Relaxed surfaces of AlSb (Cm)

Miller indices refer to the conventional cell with roughly a = 8.1 Å, b = 8.6 Å, c = 7.3 Å, beta = 106.2°. A slab's termination, or an adsorbate's site, needn't be the most stable one. Unless it was free, the lattice is the bulk crystal's, which may come from another functional.

A (111) slab (12 Al and 12 Sb atoms), relaxed in r2SCAN+rVV10 with the first 8 atoms held:
24
Lattice="5.9439 0 0 -1.099 10.1872 0 0 0 24.4636" pbc="T T F"
Al 3.245 6.953 11.164
Sb 2.155 4.528 11.314
Sb 1.835 9.159 11.374
Al 4.992 0.712 11.626
Sb 4.148 3.011 12.793
Al -0.236 9.53 12.986
Al 0.209 4.854 13.102
Sb 4.763 7.073 13.299
Sb 3.155 3.427 6.943
Sb 2.477 8.752 7.099
Al 4.133 1.092 7.754
Al 5.016 4.829 8.214
Sb 4.451 7.423 8.772
Al 1.329 3.653 8.908
Al 0.627 9.154 9.016
Sb 0.31 1.217 9.279
Sb 1.791 0.181 15.349
Al 2.969 2.592 15.295
Sb 1.506 4.787 15.405
Al 3.421 6.691 15.587
Al 5.405 0.519 16.621
Al 5.094 4.925 16.571
Sb 2.481 8.787 16.969
Sb 4.288 2.652 17.618

A (010) slab (12 Al and 12 Sb atoms), relaxed in r2SCAN+rVV10:
24
Lattice="7.2314 0 0 2.4011 7.7843 0 0 0 27.1069" pbc="T T F"
Sb 6.282 3.457 7.32
Sb 2.601 0.697 8.908
Al 4.57 2.398 8.955
Sb 4.516 5.197 9.037
Al 7.887 2.492 9.303
Al 2.033 4.514 9.88
Al 3.95 0.72 11.251
Sb 6.301 2.096 11.393
Sb 7.631 6.163 11.373
Al 5.506 4.598 11.464
Al 7.524 1.023 13.553
Sb 2.887 1.729 13.553
Sb 3.8 4.521 13.553
Al 9.105 6.358 13.553
Al 5.506 4.598 15.643
Sb 6.301 2.096 15.714
Sb 7.631 6.163 15.734
Al 3.95 0.72 15.856
Al 2.033 4.514 17.227
Al 7.887 2.492 17.804
Sb 4.516 5.197 18.07
Sb 2.601 0.697 18.199
Al 4.57 2.398 18.152
Sb 6.282 3.457 19.786

A (11-1) slab (12 Al and 12 Sb atoms), relaxed in r2SCAN+rVV10 with the first 8 atoms held:
24
Lattice="5.9439 0 0 -1.8222 8.1816 0 0 0 28.0211" pbc="T T F"
Sb 3.424 7.334 12.151
Al 3.982 1.434 12.992
Sb -0.444 3.556 13.256
Al 4.269 5.773 14.203
Sb 2.892 1.145 15.404
Al 0.946 2.963 15.404
Al 0.14 6.865 15.795
Sb 2.211 5.213 15.87
Sb 0.064 0.16 7.793
Sb -0.637 4.226 8.379
Al 3.448 6.069 8.831
Al 4.375 1.885 8.982
Al -0.676 7.957 10.234
Sb 1.416 6.234 10.48
Sb 2.469 1.94 10.84
Al 0.559 3.798 10.838
Sb 4.895 2.312 17.122
Al 3.595 4.548 18.081
Sb -0.813 6.692 18.263
Al 5.669 0.72 19.166
Al 1.247 6.424 19.908
Al 1.865 1.932 20.012
Sb 2.718 4.352 20.567
Sb 3.815 0.445 21.081

A (20-1) slab (12 Al and 12 Sb atoms), relaxed in r2SCAN+rVV10 with the first 8 atoms held:
24
Lattice="8.3821 0 0 -3.9107 7.4139 0 0 0 23.963" pbc="T T F"
Sb -0.676 5.463 11.061
Al -0.492 2.731 11.182
Al 1.826 6.575 11.182
Al 3.491 2.95 11.511
Sb 5.692 1.622 12.198
Sb 1.428 1.776 12.69
Sb 3.567 5.322 12.69
Al -2.383 6.493 12.902
Sb 4.364 2.423 7.124
Al 4.53 0.005 8.107
Al 6.58 3.404 8.107
Sb -1.682 6.07 8.418
Sb 0.387 2.128 8.652
Sb 2.77 6.078 8.652
Al 2.758 3.392 9.091
Al -3.563 7.204 10.111
Sb 0.088 5.002 14.682
Sb 6.333 1.236 14.95
Al 0.422 2.414 15.09
Al 2.533 5.914 15.09
Al -2.029 6.279 15.61
Al 4.134 2.562 15.925
Sb 2.06 1.233 16.827
Sb 4.342 5.017 16.827

A (010) slab (24 Al and 24 Sb atoms), relaxed in r2SCAN+rVV10:
48
Lattice="8.1462 0 0 3.8833 13.8202 0 0 0 27.4541" pbc="T T F"
Sb 2.095 1.054 6.909
Sb 6.132 1.461 6.9
Al 8.291 2.444 7.829
Al 4.003 2.377 7.962
Sb 9.384 11.488 8.957
Al 6.748 0.051 9.197
Sb 6.466 11.428 9.179
Al 1.33 0.004 9.332
Sb 3.406 4.574 9.385
Sb 8.705 4.531 9.499
Al 4.805 6.678 10.041
Al 7.384 6.736 10.114
Al 10.007 10.322 11.229
Sb 6.02 1.501 11.376
Sb 3.873 8.585 11.511
Al 5.966 10.237 11.491
Sb 1.981 1.465 11.595
Al 4.004 3.164 11.629
Al 8.07 3.08 11.762
Sb 8.049 8.612 11.794
Sb 10.567 11.608 13.632
Al 2.825 0.083 13.684
Al 5.456 0.204 13.685
Sb 5.323 11.624 13.696
Sb 4.553 4.698 13.822
Sb 7.455 4.714 13.759
Al 8.84 6.994 13.77
Al 3.324 7.114 13.77
Sb 2.034 1.702 15.66
Al 5.939 9.99 15.692
Al 10.018 10.074 15.825
Sb 6.005 1.675 15.943
Sb 7.996 8.375 15.859
Al 8.097 3.327 15.963
Sb 3.889 8.411 16.078
Al 3.992 3.412 16.225
Al 5.252 13.646 17.34
Al 10.819 13.588 17.413
Sb 6.574 11.441 17.955
Al 7.344 6.914 18.122
Sb 9.421 11.484 18.069
Sb 8.598 4.518 18.276
Al 4.616 6.962 18.257
Sb 3.369 4.578 18.497
Al 10.017 9.287 19.492
Al 6.16 9.354 19.625
Sb 8.11 7.964 20.545
Sb 4.001 8.372 20.554
